Relaxed structures: amorphous Fe58Co18Hf17Al7

A learned potential made each cell by melting and quenching, and DFT then relaxed it at 0 K.

A cell of the glass, with its volume free (Al7Co17Fe57Hf17), relaxed in r2SCAN:
98
Lattice="10.9821 0 0 0 10.9821 0 0 0 10.9821" pbc="T T T"
Fe 3.16 7.333 0.083
Fe 5.566 6.613 0.204
Hf 8.865 3.502 0.52
Co 0.667 3.892 0.51
Fe 7.9 6.105 0.509
Fe 0.846 8.166 0.537
Fe 2.218 2.045 0.569
Al 10.362 6.056 0.811
Fe 6.643 1.893 1.005
Fe 4.802 8.928 0.969
Fe 0.09 10.81 0.973
Hf 9.132 8.678 1.127
Fe 4.47 0.577 1.424
Co 6.68 10.395 1.498
Fe 4.497 3.014 1.629
Fe 1.838 5.992 1.6
Co 8.889 0.298 2.015
Fe 4.242 5.776 2.129
Al 2.144 0.38 2.419
Hf 10.821 2.115 2.42
Hf 6.687 4.501 2.446
Al 2.593 8.418 2.474
Hf 6.521 7.644 2.582
Al 2.311 3.483 2.695
Fe 0.111 4.837 2.799
Fe 8.935 6.13 2.753
Fe 0.182 7.369 2.875
Fe 8.158 2.161 3.058
Fe 5.796 1.819 3.298
Al 5.05 10.151 3.405
Fe 7.735 9.935 3.591
Hf 10.732 10.115 3.558
Co 3.648 1.435 4.021
Fe 4.494 3.905 3.974
Fe 9.043 8.084 4.041
Fe 9.215 4.01 4.16
Hf 2.48 5.86 4.29
Co 5.403 6.058 4.525
Fe 1.248 1.395 4.592
Fe 4.037 8.099 4.604
Fe 2.709 10.218 4.566
Co 0.447 3.634 4.778
Fe 7.856 6.1 4.832
Fe 1.274 8.39 4.897
Al 7.134 0.861 5.042
Fe 9.615 1.612 5.06
Fe 6.625 8.137 5.22
Hf 10.548 6.296 5.278
Co 2.698 3.177 5.399
Hf 6.884 3.755 5.414
Fe 4.916 2.256 5.925
Co 0.507 10.6 6.023
Hf 8.75 9.726 6.199
Fe 4.31 4.904 6.335
Hf 5.166 10.139 6.277
Al 2.86 0.924 6.579
Co 2.128 7.037 6.606
Fe 1.493 4.689 6.689
Co 4.533 7.265 6.696
Fe 2.643 9.276 6.808
Fe 9.523 4.398 6.908
Fe 6.65 6.02 6.882
Hf 0.378 2.171 7.196
Hf 8.066 1.813 7.436
Co 8.936 6.757 7.41
Fe 10.978 8.625 7.384
Co 6.786 8.294 7.586
Fe 3.269 3.403 7.863
Fe 0.288 6.222 7.966
Co 9.908 0.125 8.09
Co 5.118 1.29 8.072
Fe 5.682 3.568 8.059
Fe 1.288 10.714 8.264
Fe 6.873 10.548 8.374
Fe 2.876 5.904 8.46
Fe 3.734 10.609 8.549
Fe 7.781 4.431 8.687
Fe 5.243 5.763 8.833
Fe 8.701 9.038 8.882
Co 1.017 3.931 8.998
Fe 1.773 8.168 9.021
Co 9.589 2.723 9.15
Hf 4.717 8.359 9.136
Fe 2.476 1.654 9.164
Fe 7.482 6.776 9.339
Fe 9.874 5.064 9.531
Fe 6.94 2.194 9.696
Fe 10.171 7.435 9.721
Fe 10.864 9.721 9.901
Fe 0.276 1.412 10.124
Fe 1.201 6.006 10.203
Fe 4.599 2.082 10.293
Hf 8.64 0.375 10.449
Fe 5.626 10.9 10.361
Co 6.939 8.778 10.593
Fe 6.204 4.253 10.683
Hf 3.4 4.469 10.674
Hf 2.571 10.282 10.799

A cell of the glass, with its volume free (Al7Co19Fe59Hf17), relaxed in r2SCAN:
102
Lattice="11.1102 0 0 0 11.1102 0 0 0 11.1102" pbc="T T T"
Fe 4.276 3.398 0.08
Hf 0.513 10.65 0.225
Fe 2.5 1.333 0.303
Fe 8.28 8.262 0.402
Al 5.801 8.181 0.838
Fe 4.968 10.672 0.839
Hf 9.163 1.667 0.922
Fe 5.955 5.594 0.857
Fe 7.43 3.694 1.181
Fe 0.434 2.486 1.337
Fe 10.316 6.48 1.259
Co 7.218 10.317 1.346
Co 2.874 10.448 1.697
Fe 4.307 1.559 1.788
Co 7.976 6.322 1.818
Co 0.766 8.786 1.835
Fe 0.974 4.801 1.92
Al 3.395 7.937 1.929
Fe 3.342 5.43 2.165
Fe 9.488 4.196 2.31
Al 5.27 3.841 2.443
Fe 2.667 3.004 2.513
Hf 9.503 10.054 2.519
Co 5.487 6.719 2.865
Fe 7.382 8.428 2.938
Hf 6.588 1.178 2.956
Fe 1.372 6.915 2.953
Hf 0.976 0.625 3.108
Fe 5.145 9.643 3.148
Fe 9.847 7.568 3.328
Fe 9.442 1.794 3.524
Co 0.413 3.268 3.65
Fe 2.396 9.315 3.726
Co 10.767 5.486 3.829
Fe 7.301 3.514 3.943
Fe 3.64 0.428 3.973
Fe 2.246 4.829 4.335
Hf 7.901 6.034 4.255
Fe 4.378 2.627 4.393
Co 7.549 10.386 4.413
Fe 3.407 7.241 4.454
Fe 0.189 9.077 4.46
Fe 5.975 7.997 4.828
Co 2.182 2.326 5.006
Fe 9.518 3.892 4.971
Hf 5.023 5.217 5.084
Fe 9.914 10.848 5.112
Al 0.736 6.807 5.369
Fe 8.709 8.511 5.428
Fe 5.616 0.316 5.521
Fe 10.923 1.968 5.451
Fe 4.112 9.579 5.468
Hf 8.156 1.594 5.992
Hf 1.575 10.937 5.962
Co 0.73 4.364 6.077
Fe 5.714 2.725 6.277
Fe 7.548 4.374 6.265
Fe 9.577 6.144 6.417
Co 2.768 5.86 6.643
Fe 7.022 6.815 6.676
Al 2.287 8.342 6.655
Fe 3.293 3.618 6.794
Co 4.612 7.458 6.755
Co 10.773 8.873 6.774
Al 6.364 9.274 6.941
Fe 3.765 1.137 7.059
Fe 1.32 2.246 7.33
Fe 8.544 10.355 7.276
Co 10.529 0.743 7.383
Co 5.553 4.907 7.606
Hf 9.915 3.674 7.708
Fe 0.577 6.604 7.795
Fe 6.219 0.715 7.913
Fe 4.017 9.782 7.933
Fe 7.233 2.971 8.215
Fe 7.962 5.408 8.4
Hf 8.897 8.025 8.514
Fe 4.909 2.73 8.68
Fe 1.321 4.454 8.71
Fe 3.03 7.116 8.685
Al 1.957 0.073 8.789
Fe 8.624 1.12 8.937
Fe 1.09 8.735 8.863
Fe 10.438 10.314 9.006
Fe 3.675 4.854 9.138
Co 2.711 2.482 9.2
Hf 5.807 7.057 9.214
Co 10.193 5.963 9.453
Hf 6.558 9.942 9.741
Fe 4.285 0.587 9.754
Hf 0.134 1.999 9.788
Fe 6.2 4.438 9.948
Co 8.597 3.531 10.086
Hf 3.336 9.123 10.475
Hf 6.478 1.686 10.718
Fe 8.204 5.836 10.741
Fe 10.504 8.306 10.737
Hf 1.414 6.516 10.831
Fe 8.908 10.483 10.768
Co 1.998 3.862 11.085
Fe 10.609 4.309 11.062
Fe 3.982 6.35 11.086

A cell of the glass, with its volume free (Al7Co17Fe57Hf17), relaxed in r2SCAN:
98
Lattice="10.9868 0 0 0 10.9868 0 0 0 10.9868" pbc="T T T"
Fe 1.812 2.776 0.05
Hf 7.174 3.64 0.068
Fe 6.655 10.654 0.33
Hf 0.484 5.439 0.356
Fe 0.781 8.122 0.521
Al 5.421 6.07 0.581
Fe 2.928 6.967 0.558
Fe 4.503 3.514 0.697
Fe 2.026 0.406 0.839
Fe 4.893 8.568 1.018
Fe 7.328 8.195 1.168
Hf 8.728 1.246 1.381
Fe 10.961 10.324 1.435
Fe 9.728 7.458 1.526
Co 2.818 4.865 1.579
Fe 4.234 10.886 1.572
Fe 9.419 4.176 1.706
Fe 0.343 1.85 2.047
Fe 5.804 1.778 1.991
Al 7.677 5.865 2.049
Fe 2.411 8.994 1.973
Fe 3.034 2.402 2.317
Co 8.727 9.847 2.308
Fe 0.743 4.115 2.615
Co 6.403 10.045 2.585
Fe 1.181 6.648 2.708
Fe 3.712 6.879 2.737
Fe 7.431 3.298 2.79
Hf 5.16 4.498 3.009
Co 6.031 7.398 3.065
Fe 10.892 8.814 3.295
Fe 9.837 5.898 3.481
Fe 8.287 7.97 3.486
Fe 4.296 9.148 3.484
Hf 1.944 0.108 3.601
Fe 10.083 0.277 3.68
Fe 7.491 0.783 3.809
Al 4.852 0.541 4.009
Co 2.784 4.9 4.052
Hf 9.52 3.029 4.267
Fe 2.153 8.191 4.266
Fe 7.508 5.176 4.358
Fe 1.372 2.83 4.497
Fe 3.777 2.598 4.742
Co 6.407 2.724 4.869
Fe 0.669 5.245 4.948
Hf 4.648 6.982 5.283
Fe 10.648 7.448 5.261
Fe 9.311 9.583 5.339
Hf 6.451 9.534 5.387
Fe 4.79 4.456 5.575
Fe 10.759 1.254 5.69
Al 8 7.186 5.74
Fe 0.775 9.82 5.683
Fe 3.463 9.828 5.675
Fe 8.264 0.672 6
Fe 9.411 5.137 6.038
Fe 5.702 1.008 6.3
Fe 2.029 7.556 6.469
Hf 2.262 1.339 6.6
Co 0.074 3.507 6.673
Hf 2.495 4.636 6.9
Hf 6.93 4.707 6.936
Fe 8.964 2.574 7.149
Fe 4.609 2.829 7.317
Co 0.144 6.045 7.36
Co 8.362 9.041 7.432
Co 6.399 7.582 7.579
Fe 10.774 8.428 7.602
Al 4.271 8.59 7.674
Fe 2.026 9.688 7.741
Co 4.539 5.937 7.787
Hf 10.267 0.005 7.892
Fe 4.202 0.139 7.91
Fe 8.668 6.861 8.124
Fe 6.867 2.458 8.417
Hf 6.979 10.819 8.431
Fe 0.309 2.349 8.696
Co 2.794 2.756 8.8
Hf 9.364 4.447 8.933
Co 0.938 4.596 9.042
Hf 1.99 7.22 9.011
Co 5.322 3.972 9.278
Fe 6.685 5.869 9.265
Al 2.069 0.581 9.372
Fe 8.79 1.617 9.614
Fe 10.419 7.092 9.642
Fe 0.608 9.604 9.736
Co 4.525 7.344 9.769
Fe 6.77 8.229 9.841
Fe 4.969 9.816 9.823
Al 3.207 4.901 9.996
Hf 4.699 1.481 10.248
Hf 9.109 9.408 10.439
Co 10.881 0.809 10.593
Fe 2.858 9.391 10.589
Fe 8.435 6.378 10.746
Co 10.376 3.071 10.914

A cell of the glass, with its volume free (Al7Co19Fe59Hf17), relaxed in r2SCAN:
102
Lattice="11.1162 0 0 0 11.1162 0 0 0 11.1162" pbc="T T T"
Fe 10.624 4.543 0.061
Hf 10.733 9.328 0.124
Fe 0.482 0.804 0.335
Al 1.743 5.737 0.255
Fe 5.999 6.518 0.417
Fe 8.355 3.147 0.727
Al 9.243 0.458 0.804
Fe 1.554 3.24 0.804
Fe 4.438 4.769 1.031
Fe 1.93 10.02 1.118
Fe 10.183 6.868 1.237
Fe 6.906 0.081 1.364
Co 6.037 2.464 1.369
Hf 3.574 7.691 1.351
Fe 3.701 2.559 1.756
Fe 6.821 4.79 1.829
Fe 6.159 8.745 1.866
Hf 4.356 10.944 1.966
Fe 10.604 2.459 2.061
Co 9.236 4.816 2.233
Co 7.921 6.86 2.187
Fe 1.837 1.133 2.301
Fe 0.398 4.985 2.363
Fe 11.025 10.846 2.514
Co 2.774 5.19 2.552
Fe 0.983 7.563 2.612
Fe 5.467 6.548 2.886
Co 7.817 3.025 2.97
Hf 9.312 8.876 3.062
Hf 8.742 0.756 3.638
Fe 5.927 1.483 3.613
Fe 1.669 3.279 3.577
Fe 6.518 10.276 3.738
Hf 5.052 4.028 3.782
Fe 4.626 8.762 3.823
Hf 2.083 9.901 3.857
Fe 10.371 6.415 4.007
Fe 3.428 1.641 4.078
Fe 3.021 6.93 4.101
Fe 9.961 3.504 4.202
Fe 7.022 7.985 4.197
Fe 0.429 1.29 4.42
Hf 7.828 5.519 4.56
Co 1.286 5.486 4.687
Fe 7.365 2.896 5.165
Fe 5.142 6.645 5.269
Fe 10.633 10.203 5.25
Co 3.188 3.858 5.438
Fe 4.362 10.963 5.376
Fe 1.004 7.973 5.477
Fe 8.178 9.631 5.614
Fe 6.836 0.547 5.767
Fe 9.456 1.64 5.869
Fe 9.541 7.744 5.943
Co 3.443 8.427 5.91
Co 5.784 9.182 6.018
Fe 2.324 1.487 6.111
Co 5.016 2.15 6.074
Hf 0.642 3.436 6.333
Co 9.02 3.964 6.503
Fe 2.906 5.842 6.631
Fe 7.151 7.342 6.628
Al 1.991 10.179 6.689
Hf 5.871 4.662 6.919
Al 0.154 6.165 6.902
Fe 0.228 0.674 7.165
Co 7.364 2.282 7.394
Al 8.751 11.025 7.52
Fe 8.817 5.979 7.576
Fe 4.901 7.275 7.595
Co 3.306 3.536 7.756
Fe 10.87 9.312 7.784
Co 6.141 0.224 7.982
Fe 4.279 9.568 8.012
Fe 9.699 2.257 8.105
Hf 3.726 0.982 8.304
Hf 2.226 7.852 8.341
Fe 8.833 8.298 8.36
Fe 6.639 9.079 8.363
Co 5.451 2.87 8.745
Fe 10.446 4.411 8.686
Co 1.586 5.154 8.859
Fe 8.106 4.023 9.054
Al 6.874 6.452 9.099
Hf 1.168 2.416 9.187
Al 1.499 10.471 9.411
Fe 10.324 0.292 9.451
Hf 4.123 5.602 9.472
Hf 10.586 6.79 9.628
Co 8.372 10.248 9.753
Hf 7.536 1.501 9.878
Fe 5.04 8.087 10.007
Fe 3.568 3.206 10.29
Fe 10.077 2.449 10.505
Fe 3.661 9.923 10.48
Co 5.961 10.268 10.453
Fe 6.222 4.079 10.578
Fe 5.041 1.317 10.709
Co 1.679 8.058 10.749
Fe 2.736 1.013 11.031
Fe 8.382 5.547 11.037
Hf 7.891 8.3 11.113
